Relaxed structures from a DFT study of RuCpEt(CO)2 adsorbed on diamond(100)-(2×1), with one H on each dimer atom

They can include metastable forms and reference structures, such as a clean host or a free molecule. Learned potentials proposed many of the starting structures, and made any amorphous part.

A slab (C137H42O2Ru), relaxed in r2SCAN+rVV10 with the first 64 atoms held:
182
Lattice="10.0616 0 0 0 10.0616 0 0 0 29" pbc="T T F"
H 0 0.053 5.001
H 2.515 0.054 5
H 5.031 0.055 5
H 7.546 0.054 5
H 0 2.539 5.028
H 2.516 2.54 5.028
H 5.031 2.541 5.029
H 7.546 2.54 5.028
H 0 5.085 5
H 2.516 5.085 5
H 5.031 5.085 5.001
H 7.546 5.085 5
H 0 7.57 5.028
H 2.517 7.57 5.029
H 5.031 7.57 5.028
H 7.545 7.57 5.029
C 0 0.473 6.012
C 2.515 0.473 6.011
C 5.031 0.474 6.012
C 7.546 0.473 6.011
C 0 2.096 6.029
C 2.515 2.097 6.029
C 5.031 2.097 6.03
C 7.546 2.097 6.029
C 0 5.504 6.012
C 2.515 5.504 6.012
C 5.031 5.504 6.012
C 7.546 5.504 6.012
C 0 7.127 6.03
C 2.516 7.127 6.03
C 5.031 7.127 6.029
C 7.546 7.127 6.03
C 1.258 0.11 6.818
C 3.773 0.11 6.818
C 6.288 0.11 6.818
C 8.804 0.11 6.818
C 1.258 2.446 6.843
C 3.773 2.446 6.844
C 6.289 2.446 6.844
C 8.804 2.446 6.843
C 1.258 5.141 6.818
C 3.773 5.141 6.819
C 6.288 5.141 6.819
C 8.804 5.141 6.818
C 1.258 7.477 6.843
C 3.774 7.477 6.843
C 6.288 7.477 6.843
C 8.804 7.477 6.843
C 1.258 3.808 7.638
C 3.773 3.808 7.638
C 6.289 3.808 7.638
C 8.804 3.808 7.638
C 1.258 8.839 7.638
C 3.773 8.839 7.638
C 6.288 8.839 7.638
C 8.804 8.839 7.638
C 1.258 1.258 7.823
C 3.773 1.258 7.823
C 6.288 1.258 7.823
C 8.804 1.258 7.823
C 1.258 6.289 7.823
C 3.773 6.289 7.824
C 6.288 6.289 7.824
C 8.804 6.289 7.823
C 0 3.808 8.563
C 2.515 3.808 8.563
C 5.031 3.808 8.563
C 7.546 3.808 8.563
C 0 8.84 8.563
C 2.515 8.839 8.563
C 5.031 8.84 8.563
C 7.546 8.84 8.563
C 0 1.261 8.675
C 2.515 1.261 8.675
C 5.031 1.261 8.675
C 7.546 1.261 8.675
C 0 6.292 8.675
C 2.515 6.292 8.675
C 5.031 6.292 8.675
C 7.546 6.292 8.675
C 0 2.556 9.457
C 2.515 2.556 9.457
C 5.031 2.556 9.457
C 7.546 2.556 9.457
C 0 7.587 9.456
C 2.515 7.587 9.456
C 5.031 7.587 9.457
C 7.546 7.587 9.457
C 0 0.009 9.568
C 2.515 0.008 9.568
C 5.031 0.008 9.569
C 7.546 0.008 9.569
C 0 5.039 9.569
C 2.515 5.039 9.569
C 5.031 5.039 9.569
C 7.546 5.039 9.569
C 1.258 2.558 10.308
C 3.773 2.558 10.308
C 6.289 2.558 10.309
C 8.804 2.558 10.308
C 1.258 7.589 10.308
C 3.773 7.589 10.308
C 6.288 7.589 10.308
C 8.804 7.589 10.307
C 1.258 0.009 10.493
C 3.773 0.009 10.494
C 6.288 0.009 10.494
C 8.804 0.01 10.493
C 1.258 5.039 10.495
C 3.773 5.039 10.494
C 6.289 5.039 10.494
C 8.804 5.039 10.494
C 1.258 1.371 11.289
C 3.773 1.371 11.289
C 6.289 1.371 11.29
C 8.804 1.371 11.289
C 1.257 3.706 11.314
C 3.773 3.707 11.313
C 6.289 3.706 11.314
C 8.804 3.706 11.314
C 1.258 6.402 11.289
C 3.772 6.401 11.289
C 6.288 6.401 11.288
C 8.804 6.402 11.288
C 1.258 8.738 11.312
C 3.773 8.738 11.312
C 6.288 8.738 11.313
C 8.804 8.738 11.312
C 0 1.72 12.103
C 2.515 1.721 12.102
C 5.03 1.722 12.102
C 7.548 1.721 12.103
C 0 3.343 12.121
C 2.515 3.344 12.12
C 5.031 3.344 12.12
C 7.547 3.344 12.121
C 0 6.752 12.102
C 2.515 6.753 12.103
C 5.031 6.752 12.101
C 7.546 6.751 12.101
C 0.001 8.377 12.118
C 2.515 8.376 12.12
C 5.03 8.374 12.119
C 7.547 8.375 12.118
H 0 1.283 13.105
H 2.514 1.281 13.105
H 5.027 1.284 13.104
H 7.552 1.284 13.106
H -0.001 3.756 13.134
H 2.515 3.761 13.132
H 5.031 3.761 13.132
H 7.548 3.76 13.133
H 0.003 6.303 13.102
H 2.515 6.31 13.105
H 5.028 6.304 13.102
H 7.547 6.301 13.1
H 0.005 8.809 13.125
H 2.516 8.797 13.131
H 5.024 8.796 13.129
H 7.549 8.802 13.126
H 6.27 10.016 14.432
H 8.937 7.654 14.729
H 6.289 7.38 15.002
H 3.882 0.327 15.133
C 6.027 0.297 15.439
H 6.109 1.385 15.43
O 9.41 1.576 15.666
C 8.398 7.623 15.664
C 7 7.456 15.811
H 4.474 8.864 15.787
C 4.616 9.947 15.822
C 8.694 0.761 16.057
Ru 7.561 9.504 16.686
H 4.352 0.218 16.828
C 8.973 7.711 16.973
C 6.692 7.458 17.198
H 10.021 7.835 17.197
H 5.715 7.332 17.636
C 7.924 7.611 17.914
C 6.97 0.581 18.014
O 6.596 1.282 18.849
H 8.03 7.644 18.987

A slab (C137H42O2Ru), relaxed in r2SCAN+rVV10 with the first 64 atoms held:
182
Lattice="10.0616 0 0 0 10.0616 0 0 0 29" pbc="T T F"
H 0 0.053 5.001
H 2.515 0.054 5
H 5.031 0.055 5
H 7.546 0.054 5
H 0 2.539 5.028
H 2.516 2.54 5.028
H 5.031 2.541 5.029
H 7.546 2.54 5.028
H 0 5.085 5
H 2.516 5.085 5
H 5.031 5.085 5.001
H 7.546 5.085 5
H 0 7.57 5.028
H 2.517 7.57 5.029
H 5.031 7.57 5.028
H 7.545 7.57 5.029
C 0 0.473 6.012
C 2.515 0.473 6.011
C 5.031 0.474 6.012
C 7.546 0.473 6.011
C 0 2.096 6.029
C 2.515 2.097 6.029
C 5.031 2.097 6.03
C 7.546 2.097 6.029
C 0 5.504 6.012
C 2.515 5.504 6.012
C 5.031 5.504 6.012
C 7.546 5.504 6.012
C 0 7.127 6.03
C 2.516 7.127 6.03
C 5.031 7.127 6.029
C 7.546 7.127 6.03
C 1.258 0.11 6.818
C 3.773 0.11 6.818
C 6.288 0.11 6.818
C 8.804 0.11 6.818
C 1.258 2.446 6.843
C 3.773 2.446 6.844
C 6.289 2.446 6.844
C 8.804 2.446 6.843
C 1.258 5.141 6.818
C 3.773 5.141 6.819
C 6.288 5.141 6.819
C 8.804 5.141 6.818
C 1.258 7.477 6.843
C 3.774 7.477 6.843
C 6.288 7.477 6.843
C 8.804 7.477 6.843
C 1.258 3.808 7.638
C 3.773 3.808 7.638
C 6.289 3.808 7.638
C 8.804 3.808 7.638
C 1.258 8.839 7.638
C 3.773 8.839 7.638
C 6.288 8.839 7.638
C 8.804 8.839 7.638
C 1.258 1.258 7.823
C 3.773 1.258 7.823
C 6.288 1.258 7.823
C 8.804 1.258 7.823
C 1.258 6.289 7.823
C 3.773 6.289 7.824
C 6.288 6.289 7.824
C 8.804 6.289 7.823
C 0 3.809 8.563
C 2.515 3.809 8.563
C 5.031 3.809 8.563
C 7.546 3.809 8.563
C 0 8.839 8.563
C 2.515 8.839 8.563
C 5.03 8.839 8.563
C 7.546 8.839 8.563
C 0 1.261 8.675
C 2.515 1.261 8.675
C 5.03 1.261 8.675
C 7.546 1.26 8.675
C 0 6.292 8.675
C 2.515 6.292 8.675
C 5.031 6.292 8.675
C 7.546 6.292 8.675
C 0 2.556 9.456
C 2.516 2.556 9.456
C 5.031 2.556 9.456
C 7.546 2.556 9.456
C 0 7.587 9.457
C 2.515 7.587 9.457
C 5.03 7.587 9.457
C 7.546 7.587 9.457
C 0 0.008 9.569
C 2.515 0.008 9.569
C 5.031 0.008 9.569
C 7.546 0.008 9.568
C 0 5.039 9.569
C 2.515 5.039 9.569
C 5.031 5.039 9.569
C 7.546 5.039 9.569
C 1.258 2.558 10.307
C 3.773 2.558 10.308
C 6.288 2.558 10.308
C 8.804 2.558 10.308
C 1.258 7.589 10.308
C 3.773 7.589 10.308
C 6.288 7.589 10.308
C 8.804 7.589 10.309
C 1.258 0.008 10.494
C 3.773 0.008 10.495
C 6.288 0.008 10.494
C 8.804 0.008 10.494
C 1.258 5.04 10.494
C 3.773 5.04 10.494
C 6.288 5.04 10.494
C 8.804 5.04 10.495
C 1.258 1.371 11.288
C 3.773 1.371 11.289
C 6.288 1.371 11.288
C 8.804 1.37 11.287
C 1.258 3.707 11.312
C 3.774 3.707 11.313
C 6.288 3.707 11.312
C 8.803 3.707 11.313
C 1.258 6.402 11.289
C 3.773 6.402 11.289
C 6.288 6.402 11.289
C 8.804 6.402 11.29
C 1.258 8.737 11.314
C 3.773 8.737 11.314
C 6.288 8.738 11.313
C 8.804 8.737 11.314
C 0 1.72 12.101
C 2.516 1.721 12.102
C 5.031 1.722 12.103
C 7.546 1.72 12.101
C 0 3.344 12.118
C 2.516 3.345 12.119
C 5.031 3.345 12.12
C 7.545 3.343 12.119
C 0.001 6.752 12.103
C 2.516 6.751 12.103
C 5.03 6.752 12.102
C 7.545 6.753 12.102
C 0 8.375 12.12
C 2.515 8.374 12.121
C 5.031 8.374 12.12
C 7.546 8.375 12.119
H 0 1.268 13.098
H 2.518 1.271 13.101
H 5.031 1.279 13.105
H 7.543 1.272 13.101
H 0.003 3.77 13.127
H 2.519 3.776 13.127
H 5.032 3.766 13.131
H 7.539 3.765 13.129
H 0.006 6.316 13.107
H 2.515 6.314 13.105
H 5.029 6.312 13.105
H 7.543 6.316 13.104
H 0.001 8.791 13.133
H 2.514 8.788 13.134
H 5.03 8.792 13.132
H 7.546 8.792 13.132
H 8.778 4.992 14.431
H 1.35 2.559 14.746
H 8.752 2.347 14.945
H 6.391 5.405 15.117
C 8.531 5.321 15.443
H 8.636 6.408 15.454
C 0.786 2.526 15.666
H 6.944 3.854 15.741
O 1.885 6.501 15.699
C 9.443 2.393 15.774
C 7.108 4.933 15.802
C 1.144 5.705 16.082
Ru 10.032 4.413 16.692
H 6.842 5.248 16.814
C 1.328 2.58 16.991
C 9.098 2.384 17.153
H 2.373 2.672 17.244
H 8.106 2.277 17.562
C 0.252 2.494 17.902
C 9.461 5.553 18.027
O 9.097 6.255 18.865
H 0.33 2.508 18.978

A slab (C137H42O2Ru), relaxed in r2SCAN+rVV10 with the first 64 atoms held:
182
Lattice="10.0616 0 0 0 10.0616 0 0 0 29" pbc="T T F"
H 0 0.053 5.001
H 2.515 0.054 5
H 5.031 0.055 5
H 7.546 0.054 5
H 0 2.539 5.028
H 2.516 2.54 5.028
H 5.031 2.541 5.029
H 7.546 2.54 5.028
H 0 5.085 5
H 2.516 5.085 5
H 5.031 5.085 5.001
H 7.546 5.085 5
H 0 7.57 5.028
H 2.517 7.57 5.029
H 5.031 7.57 5.028
H 7.545 7.57 5.029
C 0 0.473 6.012
C 2.515 0.473 6.011
C 5.031 0.474 6.012
C 7.546 0.473 6.011
C 0 2.096 6.029
C 2.515 2.097 6.029
C 5.031 2.097 6.03
C 7.546 2.097 6.029
C 0 5.504 6.012
C 2.515 5.504 6.012
C 5.031 5.504 6.012
C 7.546 5.504 6.012
C 0 7.127 6.03
C 2.516 7.127 6.03
C 5.031 7.127 6.029
C 7.546 7.127 6.03
C 1.258 0.11 6.818
C 3.773 0.11 6.818
C 6.288 0.11 6.818
C 8.804 0.11 6.818
C 1.258 2.446 6.843
C 3.773 2.446 6.844
C 6.289 2.446 6.844
C 8.804 2.446 6.843
C 1.258 5.141 6.818
C 3.773 5.141 6.819
C 6.288 5.141 6.819
C 8.804 5.141 6.818
C 1.258 7.477 6.843
C 3.774 7.477 6.843
C 6.288 7.477 6.843
C 8.804 7.477 6.843
C 1.258 3.808 7.638
C 3.773 3.808 7.638
C 6.289 3.808 7.638
C 8.804 3.808 7.638
C 1.258 8.839 7.638
C 3.773 8.839 7.638
C 6.288 8.839 7.638
C 8.804 8.839 7.638
C 1.258 1.258 7.823
C 3.773 1.258 7.823
C 6.288 1.258 7.823
C 8.804 1.258 7.823
C 1.258 6.289 7.823
C 3.773 6.289 7.824
C 6.288 6.289 7.824
C 8.804 6.289 7.823
C 0 3.809 8.563
C 2.515 3.809 8.563
C 5.031 3.809 8.563
C 7.546 3.809 8.563
C 0 8.839 8.563
C 2.515 8.839 8.563
C 5.031 8.839 8.563
C 7.546 8.839 8.563
C 0 1.261 8.675
C 2.515 1.261 8.675
C 5.031 1.261 8.675
C 7.546 1.261 8.675
C 0 6.292 8.675
C 2.515 6.292 8.675
C 5.031 6.292 8.675
C 7.546 6.292 8.675
C 0 2.555 9.457
C 2.515 2.556 9.457
C 5.031 2.556 9.457
C 7.546 2.555 9.456
C 0 7.586 9.457
C 2.515 7.586 9.457
C 5.031 7.587 9.457
C 7.546 7.587 9.457
C 0 0.008 9.569
C 2.515 0.008 9.569
C 5.031 0.009 9.569
C 7.546 0.008 9.569
C 0 5.039 9.569
C 2.515 5.039 9.569
C 5.031 5.039 9.569
C 7.546 5.04 9.569
C 1.258 2.558 10.308
C 3.773 2.558 10.308
C 6.289 2.558 10.308
C 8.804 2.558 10.308
C 1.258 7.589 10.308
C 3.773 7.589 10.308
C 6.288 7.589 10.309
C 8.804 7.589 10.308
C 1.258 0.008 10.494
C 3.773 0.008 10.494
C 6.288 0.009 10.495
C 8.804 0.009 10.494
C 1.258 5.04 10.494
C 3.773 5.04 10.494
C 6.289 5.04 10.494
C 8.804 5.04 10.494
C 1.258 1.371 11.289
C 3.773 1.371 11.289
C 6.289 1.371 11.289
C 8.804 1.371 11.289
C 1.257 3.707 11.312
C 3.773 3.708 11.312
C 6.289 3.707 11.311
C 8.804 3.707 11.313
C 1.258 6.402 11.29
C 3.773 6.402 11.29
C 6.288 6.402 11.29
C 8.804 6.402 11.29
C 1.258 8.737 11.313
C 3.772 8.737 11.312
C 6.288 8.738 11.314
C 8.804 8.737 11.313
C 0 1.721 12.103
C 2.515 1.721 12.103
C 5.031 1.722 12.103
C 7.547 1.721 12.103
C 0 3.344 12.12
C 2.515 3.345 12.118
C 5.032 3.347 12.117
C 7.546 3.345 12.119
C 0 6.753 12.103
C 2.515 6.754 12.104
C 5.03 6.753 12.103
C 7.546 6.753 12.103
C 0 8.376 12.12
C 2.515 8.376 12.12
C 5.029 8.375 12.119
C 7.547 8.376 12.12
H 0 1.278 13.105
H 2.514 1.273 13.104
H 5.028 1.274 13.103
H 7.55 1.273 13.103
H 0 3.765 13.131
H 2.51 3.776 13.126
H 5.036 3.779 13.123
H 7.548 3.772 13.128
H 0 6.314 13.106
H 2.516 6.316 13.108
H 5.031 6.314 13.107
H 7.546 6.311 13.105
H 0.002 8.793 13.132
H 2.515 8.792 13.131
H 5.024 8.792 13.13
H 7.55 8.796 13.129
H 6.146 9.969 14.61
H 3.753 2.708 14.739
H 6.414 2.483 14.933
H 6.952 7.658 15.11
H 5.213 7.748 15.365
C 6.253 9.638 15.647
C 4.32 2.69 15.657
C 6.174 8.125 15.725
O 2.59 9.072 15.704
C 5.728 2.587 15.761
H 7.227 9.986 16.004
C 3.465 9.711 16.102
H 6.306 7.761 16.746
Ru 4.814 0.734 16.75
C 3.783 2.783 16.981
C 6.076 2.592 17.14
H 2.74 2.883 17.236
H 7.074 2.542 17.547
C 4.864 2.72 17.889
C 5.068 9.663 18.189
H 4.789 2.758 18.965
O 5.217 8.991 19.113

A slab (C137H42O2Ru), relaxed in r2SCAN+rVV10 with the first 64 atoms held:
182
Lattice="10.0616 0 0 0 10.0616 0 0 0 29" pbc="T T F"
H 0 0.053 5.001
H 2.515 0.054 5
H 5.031 0.055 5
H 7.546 0.054 5
H 0 2.539 5.028
H 2.516 2.54 5.028
H 5.031 2.541 5.029
H 7.546 2.54 5.028
H 0 5.085 5
H 2.516 5.085 5
H 5.031 5.085 5.001
H 7.546 5.085 5
H 0 7.57 5.028
H 2.517 7.57 5.029
H 5.031 7.57 5.028
H 7.545 7.57 5.029
C 0 0.473 6.012
C 2.515 0.473 6.011
C 5.031 0.474 6.012
C 7.546 0.473 6.011
C 0 2.096 6.029
C 2.515 2.097 6.029
C 5.031 2.097 6.03
C 7.546 2.097 6.029
C 0 5.504 6.012
C 2.515 5.504 6.012
C 5.031 5.504 6.012
C 7.546 5.504 6.012
C 0 7.127 6.03
C 2.516 7.127 6.03
C 5.031 7.127 6.029
C 7.546 7.127 6.03
C 1.258 0.11 6.818
C 3.773 0.11 6.818
C 6.288 0.11 6.818
C 8.804 0.11 6.818
C 1.258 2.446 6.843
C 3.773 2.446 6.844
C 6.289 2.446 6.844
C 8.804 2.446 6.843
C 1.258 5.141 6.818
C 3.773 5.141 6.819
C 6.288 5.141 6.819
C 8.804 5.141 6.818
C 1.258 7.477 6.843
C 3.774 7.477 6.843
C 6.288 7.477 6.843
C 8.804 7.477 6.843
C 1.258 3.808 7.638
C 3.773 3.808 7.638
C 6.289 3.808 7.638
C 8.804 3.808 7.638
C 1.258 8.839 7.638
C 3.773 8.839 7.638
C 6.288 8.839 7.638
C 8.804 8.839 7.638
C 1.258 1.258 7.823
C 3.773 1.258 7.823
C 6.288 1.258 7.823
C 8.804 1.258 7.823
C 1.258 6.289 7.823
C 3.773 6.289 7.824
C 6.288 6.289 7.824
C 8.804 6.289 7.823
C 0 3.809 8.563
C 2.516 3.809 8.563
C 5.031 3.809 8.563
C 7.546 3.809 8.563
C 0 8.839 8.563
C 2.515 8.839 8.563
C 5.031 8.839 8.563
C 7.546 8.839 8.563
C 0 1.261 8.675
C 2.515 1.261 8.675
C 5.031 1.261 8.675
C 7.546 1.261 8.675
C 0 6.292 8.675
C 2.515 6.292 8.675
C 5.031 6.292 8.675
C 7.546 6.292 8.675
C 0 2.556 9.456
C 2.515 2.556 9.456
C 5.031 2.556 9.457
C 7.546 2.556 9.456
C 0 7.586 9.457
C 2.515 7.587 9.457
C 5.031 7.587 9.457
C 7.547 7.587 9.457
C 0 0.008 9.568
C 2.515 0.008 9.568
C 5.031 0.008 9.568
C 7.546 0.008 9.568
C 0 5.039 9.569
C 2.515 5.039 9.569
C 5.031 5.039 9.569
C 7.546 5.039 9.569
C 1.257 2.559 10.307
C 3.773 2.558 10.309
C 6.289 2.558 10.308
C 8.804 2.558 10.308
C 1.258 7.589 10.308
C 3.773 7.589 10.308
C 6.289 7.589 10.308
C 8.804 7.589 10.309
C 1.257 0.008 10.493
C 3.773 0.008 10.493
C 6.289 0.009 10.493
C 8.804 0.009 10.494
C 1.258 5.04 10.494
C 3.773 5.04 10.495
C 6.289 5.04 10.494
C 8.804 5.04 10.494
C 1.256 1.371 11.286
C 3.773 1.369 11.288
C 6.289 1.371 11.287
C 8.804 1.371 11.289
C 1.257 3.706 11.313
C 3.773 3.706 11.314
C 6.289 3.707 11.313
C 8.804 3.707 11.313
C 1.258 6.402 11.289
C 3.773 6.402 11.29
C 6.289 6.403 11.289
C 8.804 6.402 11.29
C 1.258 8.737 11.313
C 3.773 8.737 11.313
C 6.289 8.738 11.313
C 8.804 8.737 11.314
C 0 1.722 12.102
C 2.513 1.719 12.099
C 5.032 1.719 12.101
C 7.546 1.721 12.102
C 0 3.345 12.12
C 2.514 3.343 12.121
C 5.031 3.343 12.12
C 7.547 3.344 12.12
C 0.001 6.751 12.104
C 2.515 6.751 12.102
C 5.032 6.754 12.102
C 7.546 6.752 12.103
C 0 8.374 12.12
C 2.515 8.374 12.12
C 5.031 8.376 12.119
C 7.546 8.375 12.12
H 0.001 1.28 13.104
H 2.501 1.262 13.094
H 5.041 1.269 13.099
H 7.545 1.279 13.105
H 2.512 3.766 13.132
H 5.032 3.767 13.131
H 7.549 3.765 13.131
H 10.06 3.765 13.129
H 0.002 6.309 13.106
H 2.513 6.309 13.103
H 5.036 6.317 13.105
H 7.547 6.312 13.106
H 0.001 8.793 13.132
H 2.515 8.791 13.132
H 5.032 8.796 13.13
H 7.546 8.794 13.131
H 3.618 2.099 14.632
H 4.034 5.347 14.717
H 3.804 7.791 15.131
H 2.239 7.019 15.361
O 0.429 4.718 15.507
C 3.812 2.248 15.682
H 5.729 3.379 15.672
C 3.947 5.72 15.741
C 3.258 7.071 15.753
C 1.444 4.49 16.006
H 4.957 5.813 16.148
C 4.939 2.906 16.235
H 2.07 1.246 16.677
C 2.995 1.793 16.769
Ru 3.055 4.085 16.814
H 3.201 7.488 16.76
C 4.821 2.889 17.647
C 3.615 2.186 17.976
C 2.667 5.238 18.206
H 5.527 3.303 18.35
H 3.246 1.993 18.971
O 2.43 5.925 19.101
